Relaxed crystal structures

Fe5Ga2B2 (Cmce), relaxed in r2SCAN:
{"group": "Cmce", "cell": {"a": 12.871, "b": 5.538, "c": 5.473}, "sites": [["Fe", "4a", 0, 0, 0], ["Fe", "16g", 0.1067, 0.173, 0.3228], ["Ga", "8d", 0.2272, 0, 0], ["B", "8f", 0, 0.1168, 0.6145]]}

Fe6Al2B (Fm-3m), relaxed in r2SCAN:
{"group": "Fm-3m", "cell": {"a": 7.506}, "sites": [["Fe", "24e", 0.2645, 0, 0], ["Al", "8c", 0.25, 0.25, 0.25], ["B", "4a", 0, 0, 0]]}

Fe6GeB2 (C2/m), relaxed in r2SCAN:
{"group": "C2/m", "cell": {"a": 5.842, "b": 5.733, "c": 11.145, "beta": 97.54}, "sites": [["Fe", "4g", 0, 0.2499, 0], ["Ge", "4i", 0.2823, 0, 0.1287], ["Fe", "4i", 0.7821, 0, 0.1281], ["Fe", "8j", 0.0652, 0.2501, 0.2605], ["Fe", "4i", 0.3485, 0, 0.3944], ["Fe", "4i", 0.8486, 0, 0.3947], ["B", "8j", 0.1137, 0.2498, 0.4552]]}
